Relaxed structures from a DFT study of these cases:
- an O vacancy near the interface of monoclinic HfO2(001) on amorphous SiO2
- an O vacancy with added 2 H near the interface of monoclinic HfO2(001) on amorphous SiO2

They can include metastable forms and reference structures, such as a clean host or a free molecule. Learned potentials proposed many of the starting structures, and made any amorphous part.

A periodic cell (H2Hf50O177Si39, charge +4), relaxed in r2SCAN:
268
Lattice="11.4649 0 0 0.1224 11.5557 0 0 0 26.6217" pbc="T T T"
O 10.676 1.671 0.049
O 3.369 11.284 0.031
O 0.579 4.03 0.079
O 2.853 8.635 0.096
O 7.931 8.817 0.105
O 1.161 6.724 0.193
O 6.297 4.156 0.266
O 0.572 9.332 0.507
O 7.375 0.313 0.608
O 9.716 5.303 0.553
Hf 5.614 11.392 0.749
O 5.444 6.987 0.813
Hf 3.531 6.773 0.958
Hf 9.983 9.007 0.951
Hf 7.887 4.508 1.24
Hf 0.714 2.247 1.325
Hf 9.092 0.757 1.352
Hf 4.951 3.301 1.459
Hf 0.153 5.606 1.596
Hf 2.404 10.081 1.56
O 3.636 4.847 1.704
Hf 6.84 7.969 1.676
O 1.273 0.379 1.77
O 8.4 2.684 1.78
O 5.905 9.723 1.912
O 10.661 7.372 2.008
O 5.554 1.494 2.417
O 10.164 10.697 2.361
O 7.787 6.173 2.469
O 0.899 3.806 2.581
O 3.308 8.386 2.575
O 10.805 1.759 2.732
O 8.636 8.677 2.716
O 3.934 11.005 2.687
O 6.388 4.023 2.825
O 1.756 6.275 2.805
O 3.446 2.775 3.077
O 10.336 5.134 3.246
O 8.174 0.543 3.255
O 1.274 9.751 3.291
O 5.924 7.587 3.524
Hf 7.19 2.26 3.707
Hf 2.643 4.592 3.684
Hf 9.519 6.989 3.715
Hf 4.869 9.35 3.744
Hf 0.343 11.552 3.661
Hf 3.992 1.06 4.006
Hf 8.691 10.292 4.093
Hf 10.869 3.381 4.187
Hf 6.359 5.703 4.184
Hf 1.806 7.927 4.154
O 1.96 0.757 4.41
O 8.884 3.036 4.52
O 4.356 5.345 4.451
O 6.68 10.044 4.458
O 11.263 7.566 4.573
O 5.887 1.309 5.044
O 10.578 10.547 5.046
O 1.336 3.629 5.108
O 8.25 5.936 5.128
O 3.681 8.239 5.168
O 11.176 1.468 5.324
O 4.377 10.715 5.34
O 6.625 3.776 5.386
O 2.091 6.066 5.412
O 8.97 8.394 5.371
O 3.615 2.067 5.87
O 8.304 11.309 5.92
O 10.519 4.392 5.98
O 1.406 8.93 5.994
O 5.98 6.572 6.063
Hf 1.618 1.718 6.276
Hf 6.304 10.963 6.291
Hf 8.49 4.065 6.356
Hf 3.959 6.348 6.361
Hf 10.873 8.614 6.351
Hf 9.926 0.428 6.705
Hf 5.348 2.745 6.707
Hf 0.798 5.054 6.787
Hf 7.725 7.355 6.79
Hf 3.152 9.646 6.769
O 2.138 11.408 7.042
O 8.998 2.251 7.136
O 4.367 4.519 7.132
O 6.712 9.113 7.092
O 11.343 6.848 7.25
O 6.235 1.045 7.661
O 1.679 3.345 7.713
O 10.915 10.278 7.661
O 8.59 5.659 7.78
O 4.018 7.925 7.78
O 0.12 1.295 7.941
O 4.798 10.517 7.938
O 7.029 3.634 7.994
O 2.457 5.909 8.049
O 9.376 8.2 8.018
O 8.858 0.104 8.507
O 4.329 2.433 8.555
O 11.2 4.711 8.662
O 6.683 7.045 8.709
O 2.114 9.309 8.712
Hf 7.931 1.885 8.903
Hf 5.688 8.809 8.941
Hf 1.105 11.114 8.884
Hf 3.338 4.163 8.952
Hf 10.247 6.511 9.066
Hf 4.73 0.591 9.284
Hf 9.4 9.854 9.323
Hf 0.17 2.869 9.368
Hf 7.118 5.205 9.429
Hf 2.489 7.449 9.423
O 2.721 0.336 9.599
O 7.416 9.598 9.674
O 9.651 2.439 9.89
O 5.076 4.915 9.859
O 0.509 7.169 9.965
O 11.297 10.087 10.248
O 6.616 0.863 10.263
O 2.066 3.1 10.298
O 8.982 5.379 10.391
O 0.477 0.969 10.532
O 7.336 3.312 10.538
O 4.375 7.764 10.454
O 5.192 10.237 10.516
O 2.77 5.572 10.653
O 9.59 7.963 10.707
O 4.343 1.54 11.129
O 9.003 10.998 11.1
O 11.297 3.765 11.321
Hf 2.339 1.141 11.515
O 6.702 6.085 11.531
O 2.097 8.481 11.541
Hf 9.23 3.654 11.604
Hf 4.716 5.89 11.634
Hf 7.116 10.53 11.56
Hf 11.334 8.399 11.704
Hf 6.152 2.221 11.805
Hf 10.622 0.09 11.861
Hf 1.625 4.441 11.985
Hf 4.1 9.444 12.009
O 2.896 10.902 12.096
O 7.397 8.771 12.314
Hf 8.32 7.061 12.403
O 4.958 3.847 12.502
O 1.651 7.447 12.503
O 9.658 1.698 12.841
O 10.89 9.947 12.766
O 7.234 0.709 12.886
O 2.546 2.821 12.894
O 0.759 0.665 13.145
O 7.631 3.118 13.053
O 9.45 4.998 13.058
O 4.181 7.701 13.136
O 5.469 10.558 13.101
O 3.194 5.474 13.205
O 10.415 7.237 13.179
O 0.632 5.295 13.448
Si 4.007 3.05 13.594
O 4.794 1.58 13.665
Si 8.258 1.751 13.686
Si 2.841 6.968 13.685
Si 10.622 5.743 13.902
Si 5.074 0.053 14.321
O 8.012 6.936 14.347
O 1.583 9.86 14.291
Si 0.846 11.336 14.504
O 3.892 3.594 15.058
O 2.273 7.434 15.103
O 3.939 11.012 15.089
O 10.805 11.097 15.099
O 8.211 1.713 15.299
O 6.194 0.228 15.436
O 8.944 9.142 15.436
O 10.509 5.415 15.477
Si 1.573 8.844 15.57
O 1.571 0.471 15.72
Si 8.215 7.704 15.75
O 11.486 8.672 15.944
Si 10.306 9.809 15.976
Si 6.912 1.407 16.281
Si 2.92 11.149 16.339
O 5.994 2.746 16.408
O 6.783 7.895 16.439
Si 4.625 3.625 16.502
O 2.414 9.637 16.717
O 4.821 5.194 16.793
O 9.086 6.933 16.9
Si 10.297 5.878 17.033
O 3.555 3.002 17.524
O 0.205 6.571 17.528
O 10.103 10.296 17.482
O 3.466 0.352 17.583
O 7.213 0.816 17.747
O 4.588 7.732 17.687
Si 6.101 8.336 17.825
O 6.327 9.927 17.909
Si 4.23 6.166 17.961
O 2.65 5.97 18.123
O 10.005 4.735 18.186
Si 3.109 1.727 18.388
O 1.525 1.722 18.677
Si 1.225 6.342 18.754
Si 7.03 11.11 18.757
Si 10.029 10.585 19.053
O 6.683 7.698 19.213
O 4.989 5.679 19.298
O 10.77 0.35 19.37
O 8.458 10.723 19.435
O 1.351 7.701 19.61
O 3.974 1.768 19.739
Si 10.677 4.401 19.664
O 0.635 5.179 19.707
Si 0.355 1.494 19.772
O 10.969 2.836 19.912
O 10.736 9.374 19.884
O 5.939 11.424 19.903
Si 6.164 6.442 20.095
O 7.385 5.444 20.379
Si 0.701 8.886 20.441
O 1.805 10.091 20.458
Si 4.825 0.82 20.724
O 9.784 4.839 20.949
O 1.139 1.017 21.159
Si 2.187 11.285 21.449
O 5.497 6.826 21.537
Si 8.325 4.99 21.61
O 3.767 11.551 21.558
O 5.802 1.686 21.651
O 5.193 4.174 22.017
O 0.524 8.455 22.014
O 7.729 3.581 22.229
Si 6.223 3.004 22.465
Si 5.032 5.686 22.585
O 8.297 6.152 22.778
O 1.597 10.636 22.99
O 3.535 5.846 23.112
Si 0.586 9.219 23.399
H 1.498 11.31 23.726
O 5.978 5.747 23.908
O 10.67 9.816 23.907
O 5.993 2.535 24.025
Si 7.353 6.548 24.055
O 9.964 0.705 24.289
O 7.018 8.107 24.312
O 11.444 2.856 24.43
O 1.626 4.846 24.364
O 3.531 1.332 24.484
O 8.148 10.378 24.472
Si 3.167 5.224 24.561
O 1.285 8.423 24.593
O 10.61 5.332 24.765
Si 9.662 10.759 24.76
Si 4.688 2.441 24.944
O 3.931 3.848 24.996
O 1.076 0.539 25.114
Si 11.117 1.452 25.095
Si 0.337 4.298 25.08
Si 7.184 9.372 25.315
O 8.117 6.023 25.407
Si 2.599 0.845 25.709
O 3.47 6.254 25.716
Si 9.688 6.184 25.771
O 5.874 10.171 25.799
O 10.178 7.691 25.975
Si 1.351 8.216 26.201
O 9.885 10.741 26.374
O 4.924 1.901 26.492
H 2.314 2.074 26.567

A periodic cell (H2Hf50O177Si39), relaxed in r2SCAN:
268
Lattice="11.4649 0 0 0.1224 11.5557 0 0 0 26.6217" pbc="T T T"
O 10.748 1.656 0.059
O 0.59 4.056 0.096
O 2.863 8.601 0.064
O 7.929 8.823 0.089
O 6.012 4.247 0.208
O 1.181 6.705 0.183
O 0.567 9.29 0.489
O 7.439 0.33 0.596
O 9.662 5.255 0.613
Hf 5.675 11.453 0.669
O 5.447 6.995 0.807
Hf 9.986 9.014 0.934
Hf 3.512 6.788 0.994
Hf 7.739 4.548 1.215
Hf 9.188 0.832 1.324
Hf 1 2.282 1.299
Hf 4.438 3.104 1.489
Hf 2.405 10.098 1.526
Hf 0.149 5.586 1.615
O 1.22 0.304 1.746
O 8.337 2.747 1.676
Hf 6.823 8.025 1.678
O 3.588 4.92 1.815
O 5.864 9.769 1.868
O 10.635 7.368 1.983
O 10.144 10.723 2.328
O 5.434 1.457 2.367
O 7.795 6.219 2.419
O 0.943 3.842 2.628
O 3.316 8.377 2.558
O 10.848 1.782 2.727
O 8.626 8.716 2.699
O 3.855 10.974 2.746
O 6.421 4.099 2.789
O 1.701 6.34 2.809
O 8.18 0.622 3.223
O 10.353 5.159 3.273
O 1.251 9.757 3.259
O 3.729 2.988 3.461
O 5.941 7.634 3.514
Hf 0.217 0.036 3.617
Hf 7.14 2.333 3.651
Hf 9.507 7.011 3.701
Hf 4.848 9.385 3.735
Hf 2.616 4.69 3.767
Hf 3.971 1.053 4.04
Hf 1.782 7.979 4.129
Hf 8.674 10.362 4.053
Hf 10.87 3.368 4.159
Hf 6.34 5.723 4.166
O 1.935 0.861 4.367
O 6.665 10.092 4.427
O 8.853 3.066 4.473
O 4.34 5.507 4.463
O 11.241 7.596 4.551
O 5.893 1.346 5.02
O 10.551 10.584 5.006
O 1.329 3.658 5.147
O 8.237 5.96 5.104
O 3.662 8.29 5.157
O 11.156 1.493 5.334
O 4.38 10.762 5.328
O 6.594 3.815 5.365
O 2.07 6.103 5.415
O 8.957 8.419 5.361
O 1.371 8.993 5.925
O 8.291 11.335 5.898
O 3.609 1.98 5.968
O 10.502 4.386 5.976
O 5.979 6.603 6.073
Hf 1.596 1.76 6.295
Hf 8.48 4.078 6.33
Hf 10.855 8.641 6.333
Hf 6.297 10.994 6.281
Hf 3.95 6.388 6.38
Hf 9.913 0.441 6.691
Hf 5.324 2.768 6.703
Hf 3.117 9.679 6.743
Hf 0.777 5.078 6.801
Hf 7.719 7.375 6.782
O 2.118 11.45 7.018
O 8.967 2.255 7.113
O 4.344 4.54 7.108
O 6.725 9.153 7.086
O 11.314 6.874 7.223
O 6.222 1.068 7.647
O 10.884 10.3 7.625
O 1.664 3.363 7.732
O 8.585 5.672 7.76
O 4.017 7.979 7.767
O 0.103 1.311 7.949
O 4.787 10.545 7.918
O 7.021 3.651 7.979
O 2.452 5.94 8.041
O 9.359 8.215 8.033
O 8.826 0.099 8.505
O 2.02 9.319 8.509
O 4.319 2.468 8.563
O 11.169 4.727 8.633
O 6.686 7.062 8.687
Hf 7.914 1.893 8.89
Hf 5.675 8.828 8.934
Hf 1.09 11.129 8.87
Hf 3.327 4.226 8.976
Hf 10.233 6.532 9.07
Hf 4.71 0.617 9.277
Hf 9.384 9.858 9.346
Hf 0.171 2.907 9.379
Hf 7.111 5.226 9.424
Hf 2.499 7.57 9.454
O 2.708 0.283 9.649
O 7.4 9.55 9.724
O 5.102 4.928 9.843
O 9.642 2.454 9.857
O 0.533 7.121 9.913
O 6.6 0.85 10.241
O 11.262 10.143 10.19
O 2.038 3.187 10.316
O 8.972 5.383 10.391
O 4.437 7.75 10.392
O 0.467 1.005 10.549
O 7.332 3.307 10.525
O 5.139 10.245 10.503
O 2.834 5.612 10.637
O 9.694 7.915 10.741
O 4.325 1.608 11.082
O 2.111 8.843 11.113
O 8.974 10.966 11.133
O 11.259 3.874 11.265
Hf 2.321 1.218 11.532
O 6.725 6.127 11.525
Hf 9.217 3.635 11.582
Hf 4.718 5.931 11.624
Hf 7.065 10.466 11.599
Hf 0.116 8.245 11.716
Hf 6.138 2.2 11.785
Hf 10.761 11.54 11.829
Hf 3.86 9.469 11.894
Hf 1.563 4.594 12.04
O 3.018 11.142 12.343
Hf 8.415 7.037 12.396
O 7.535 8.771 12.384
O 5.013 3.858 12.47
O 1.465 6.87 12.568
O 11.009 9.835 12.701
O 9.646 1.659 12.787
O 7.213 0.67 12.87
O 2.549 2.891 12.864
O 7.614 3.074 13.043
O 4.008 7.72 13.007
O 9.357 4.941 13.086
O 5.452 10.51 13.079
O 0.698 0.655 13.158
O 10.488 7.074 13.204
O 3.297 5.395 13.269
Si 4.014 3.114 13.546
O 4.788 1.603 13.621
Si 8.256 1.704 13.637
Si 2.719 6.884 13.589
O 0.484 4.782 13.67
Si 10.588 5.573 13.953
Si 5.029 0.045 14.239
O 1.593 9.807 14.267
O 8.063 6.918 14.377
Si 0.826 11.276 14.468
O 10.775 11.012 15.038
O 3.945 3.57 15.051
O 2.289 7.384 15.071
O 3.918 11.045 15.083
O 8.21 1.662 15.26
O 6.15 0.211 15.379
O 10.378 5.337 15.549
Si 1.595 8.778 15.537
O 8.933 9.109 15.556
O 1.506 0.384 15.735
Si 8.224 7.648 15.789
O 11.509 8.629 15.953
Si 10.333 9.767 15.992
Si 6.907 1.348 16.224
Si 2.896 11.098 16.318
O 6.006 2.692 16.445
Si 4.627 3.556 16.502
O 6.772 7.797 16.467
O 2.444 9.568 16.684
O 4.836 5.109 16.875
O 9.065 6.905 16.994
Si 10.257 5.821 17.087
O 3.514 2.922 17.476
O 0.191 6.492 17.549
O 10.221 10.339 17.481
O 3.411 0.278 17.595
O 7.242 0.731 17.678
O 4.574 7.66 17.716
Si 6.085 8.271 17.833
O 6.314 9.861 17.891
Si 4.217 6.098 18.004
O 2.638 5.898 18.163
O 9.985 4.684 18.263
Si 3.077 1.666 18.375
O 1.502 1.688 18.706
Si 7.046 11.052 18.706
Si 1.212 6.306 18.781
Si 10.063 10.552 19.058
O 6.654 7.668 19.25
O 4.963 5.653 19.369
O 8.47 10.646 19.378
O 10.742 0.334 19.461
O 1.354 7.673 19.607
O 3.994 1.743 19.69
Si 10.685 4.351 19.725
O 0.627 5.157 19.759
Si 0.382 1.436 19.855
O 10.741 9.318 19.863
O 5.973 11.403 19.854
O 11.005 2.799 19.995
Si 6.151 6.418 20.145
O 7.388 5.433 20.417
O 1.794 10.097 20.38
Si 0.721 8.873 20.456
Si 4.822 0.771 20.673
O 9.778 4.791 21.003
O 1.19 0.96 21.202
Si 2.204 11.179 21.529
O 3.805 11.483 21.487
O 5.804 1.669 21.576
Si 8.316 4.947 21.647
O 5.51 6.798 21.601
O 5.188 4.159 22.02
O 0.524 8.439 22.01
O 7.706 3.536 22.233
Si 6.194 2.955 22.442
Si 5.018 5.65 22.632
O 8.282 6.089 22.832
O 1.78 10.494 22.946
O 3.523 5.816 23.147
Si 0.723 9.306 23.365
O 10.754 9.858 23.85
O 5.942 2.466 23.978
O 5.965 5.692 23.965
Si 7.345 6.504 24.104
O 9.917 0.738 24.311
O 7.023 8.06 24.329
O 3.499 1.205 24.412
O 0.055 2.8 24.445
O 1.561 4.897 24.374
O 8.22 10.302 24.403
Si 3.12 5.158 24.58
O 1.274 8.38 24.575
Si 9.725 10.748 24.713
O 10.524 5.225 24.804
Si 4.619 2.313 24.887
O 3.864 3.737 24.898
O 0.98 0.368 25.093
Si 11.15 1.389 25.117
Si 0.314 4.251 25.107
Si 7.227 9.371 25.288
O 8.056 5.934 25.475
Si 2.485 0.721 25.597
O 5.926 10.204 25.717
O 3.545 6.094 25.775
Si 9.655 6.113 25.83
O 10.12 7.626 25.973
H 5.693 4.856 26.147
Si 1.355 8.194 26.173
O 9.905 10.708 26.333
O 4.983 1.833 26.406
H 2.259 2.012 26.367
O 3.338 11.248 26.602

A periodic cell (H2Hf50O177Si39), relaxed in r2SCAN:
268
Lattice="11.4649 0 0 0.1224 11.5557 0 0 0 26.6217" pbc="T T T"
O 10.707 1.666 0.047
O 0.564 4.052 0.075
O 2.84 8.61 0.064
O 7.912 8.826 0.098
O 1.135 6.717 0.166
O 6.117 4.123 0.281
O 0.554 9.308 0.488
O 7.396 0.324 0.603
O 9.666 5.271 0.592
Hf 5.625 11.446 0.701
O 5.438 7.019 0.786
Hf 9.972 9.015 0.927
Hf 3.523 6.785 0.956
Hf 7.734 4.515 1.203
Hf 9.131 0.812 1.331
Hf 0.874 2.274 1.277
H 2.83 2.515 1.281
Hf 4.747 3.243 1.476
Hf 2.396 10.104 1.514
Hf 0.143 5.602 1.596
O 1.226 0.338 1.74
O 8.349 2.719 1.741
Hf 6.823 7.999 1.681
O 3.618 4.924 1.797
O 5.88 9.755 1.878
O 10.628 7.371 1.981
O 10.145 10.723 2.329
O 5.5 1.475 2.384
O 7.759 6.19 2.45
O 3.312 8.405 2.55
O 0.949 3.826 2.598
O 10.843 1.794 2.709
O 8.626 8.703 2.702
O 3.894 11.029 2.675
O 6.349 4.056 2.815
O 1.709 6.337 2.791
O 8.181 0.596 3.241
O 10.363 5.159 3.266
O 1.262 9.775 3.258
O 3.735 2.984 3.454
O 5.925 7.632 3.519
Hf 0.222 0.039 3.622
Hf 7.17 2.313 3.678
Hf 2.641 4.676 3.739
Hf 9.509 7.005 3.701
Hf 4.851 9.393 3.717
Hf 3.999 1.083 4.036
Hf 1.791 7.974 4.118
Hf 8.682 10.337 4.065
Hf 10.883 3.384 4.164
Hf 6.344 5.726 4.178
O 1.951 0.856 4.359
O 6.67 10.083 4.433
O 8.873 3.069 4.489
O 4.345 5.503 4.464
O 11.245 7.599 4.542
O 5.904 1.342 5.037
O 10.562 10.583 5.007
O 1.337 3.66 5.131
O 8.246 5.961 5.115
O 3.666 8.288 5.148
O 11.164 1.491 5.318
O 4.379 10.763 5.307
O 6.613 3.814 5.377
O 2.075 6.106 5.406
O 8.964 8.42 5.362
O 1.377 8.991 5.915
O 8.297 11.328 5.904
O 3.621 1.98 5.97
O 10.515 4.393 5.974
O 5.984 6.607 6.071
Hf 1.607 1.759 6.284
Hf 8.492 4.081 6.343
Hf 10.867 8.639 6.331
Hf 6.298 10.991 6.279
Hf 3.95 6.391 6.374
Hf 9.919 0.441 6.691
Hf 5.335 2.771 6.712
Hf 3.123 9.679 6.732
Hf 0.793 5.082 6.795
Hf 7.726 7.375 6.787
O 2.12 11.448 7.009
O 8.977 2.255 7.116
O 4.354 4.544 7.108
O 6.732 9.152 7.088
O 11.324 6.875 7.222
O 10.891 10.299 7.621
O 6.231 1.067 7.652
O 1.673 3.364 7.722
O 8.592 5.673 7.768
O 4.022 7.982 7.761
O 0.11 1.313 7.939
O 4.79 10.547 7.908
O 7.03 3.651 7.986
O 2.459 5.942 8.037
O 9.367 8.214 8.032
O 8.838 0.1 8.506
O 2.025 9.319 8.502
O 4.327 2.471 8.563
O 11.176 4.728 8.628
O 6.689 7.062 8.687
Hf 7.922 1.891 8.895
Hf 5.679 8.829 8.931
Hf 1.096 11.13 8.863
Hf 3.333 4.228 8.975
Hf 10.24 6.531 9.07
Hf 4.718 0.617 9.274
Hf 9.39 9.856 9.346
Hf 0.177 2.908 9.373
Hf 7.116 5.227 9.432
Hf 2.504 7.574 9.451
O 2.715 0.286 9.64
O 7.405 9.551 9.722
O 5.107 4.926 9.846
O 9.649 2.454 9.859
O 0.54 7.12 9.913
O 6.607 0.851 10.244
O 11.269 10.144 10.187
O 2.041 3.189 10.307
O 8.979 5.386 10.396
O 4.442 7.752 10.388
O 0.471 1.005 10.542
O 7.339 3.307 10.529
O 5.143 10.247 10.498
O 2.839 5.614 10.637
O 9.701 7.917 10.738
O 4.33 1.612 11.076
O 2.116 8.844 11.109
O 8.98 10.966 11.132
O 11.265 3.875 11.263
Hf 2.326 1.219 11.523
O 6.728 6.127 11.525
Hf 9.223 3.634 11.586
Hf 4.72 5.931 11.628
Hf 7.07 10.467 11.598
Hf 0.121 8.246 11.714
Hf 6.142 2.201 11.787
Hf 10.767 11.542 11.826
Hf 3.866 9.469 11.891
Hf 1.564 4.597 12.04
O 3.022 11.142 12.333
Hf 8.42 7.036 12.394
O 7.539 8.771 12.379
O 5.015 3.86 12.475
O 1.47 6.873 12.569
O 11.015 9.837 12.697
O 9.65 1.66 12.788
O 7.218 0.669 12.871
O 2.55 2.892 12.851
O 7.617 3.075 13.045
O 4.011 7.72 13.004
O 9.361 4.941 13.089
O 5.455 10.509 13.079
O 0.705 0.66 13.151
O 10.491 7.075 13.202
O 3.3 5.397 13.274
Si 4.011 3.109 13.542
O 4.792 1.602 13.61
Si 8.26 1.705 13.639
Si 2.722 6.887 13.593
O 0.487 4.785 13.671
Si 10.591 5.576 13.956
Si 5.031 0.048 14.236
O 1.597 9.816 14.267
O 8.064 6.921 14.373
Si 0.83 11.285 14.465
O 10.777 11.021 15.028
O 3.912 3.538 15.052
O 2.293 7.396 15.071
O 3.916 11.058 15.079
O 8.21 1.666 15.263
O 6.15 0.219 15.377
Si 1.6 8.791 15.539
O 8.939 9.114 15.541
O 10.379 5.343 15.552
O 1.506 0.396 15.733
Si 8.224 7.657 15.783
O 11.514 8.644 15.957
Si 10.334 9.778 15.985
Si 6.901 1.36 16.224
Si 2.898 11.115 16.318
O 6.002 2.709 16.43
Si 4.617 3.565 16.493
O 6.771 7.817 16.456
O 2.449 9.584 16.684
O 4.807 5.131 16.822
O 9.063 6.915 16.989
Si 10.253 5.83 17.09
O 3.526 2.945 17.499
O 0.189 6.5 17.549
O 10.206 10.358 17.47
O 3.414 0.301 17.592
O 7.225 0.747 17.681
O 4.571 7.67 17.703
Si 6.082 8.281 17.826
O 6.308 9.871 17.893
Si 4.213 6.105 17.979
O 2.636 5.911 18.169
O 9.977 4.699 18.269
Si 3.082 1.682 18.385
O 1.505 1.705 18.708
Si 7.036 11.065 18.709
Si 1.207 6.316 18.784
Si 10.056 10.57 19.048
O 6.652 7.668 19.236
O 4.987 5.63 19.316
O 10.742 0.348 19.449
O 8.465 10.665 19.374
O 1.346 7.686 19.607
O 3.992 1.749 19.704
Si 10.674 4.366 19.735
O 0.616 5.173 19.764
O 10.734 9.332 19.847
Si 0.379 1.451 19.851
O 5.966 11.41 19.86
O 11 2.812 19.995
Si 6.144 6.412 20.122
O 7.383 5.438 20.419
O 1.784 10.108 20.378
Si 0.709 8.887 20.45
Si 4.82 0.776 20.689
O 9.765 4.797 21.014
O 1.181 0.972 21.2
Si 2.195 11.189 21.527
O 3.796 11.487 21.492
O 5.803 1.663 21.601
O 5.461 6.794 21.556
Si 8.301 4.96 21.661
O 5.165 4.15 21.998
O 0.498 8.458 22.004
O 7.688 3.55 22.249
Si 6.176 2.965 22.458
Si 4.992 5.647 22.602
O 8.261 6.111 22.834
O 1.76 10.508 22.945
O 3.496 5.803 23.119
Si 0.695 9.325 23.36
O 10.723 9.877 23.844
O 5.938 5.699 23.922
O 5.914 2.488 23.996
Si 7.306 6.506 24.108
O 9.855 0.745 24.31
O 1.54 4.89 24.349
O 6.972 8.063 24.343
O 3.49 1.219 24.394
O 11.462 2.812 24.431
O 8.179 10.298 24.415
Si 3.1 5.167 24.563
O 1.249 8.405 24.571
Si 9.683 10.748 24.713
O 10.511 5.255 24.781
Si 4.594 2.344 24.909
O 3.81 3.745 24.92
O 0.932 0.383 25.061
Si 11.099 1.398 25.088
Si 0.286 4.266 25.081
Si 7.187 9.366 25.303
Si 2.454 0.717 25.542
O 8.046 5.959 25.466
O 3.47 6.149 25.738
O 5.892 10.204 25.749
Si 9.638 6.133 25.813
O 10.107 7.649 25.965
Si 1.334 8.206 26.166
H 2.109 1.998 26.259
O 9.879 10.717 26.334
O 4.913 1.832 26.434
O 3.285 11.258 26.573
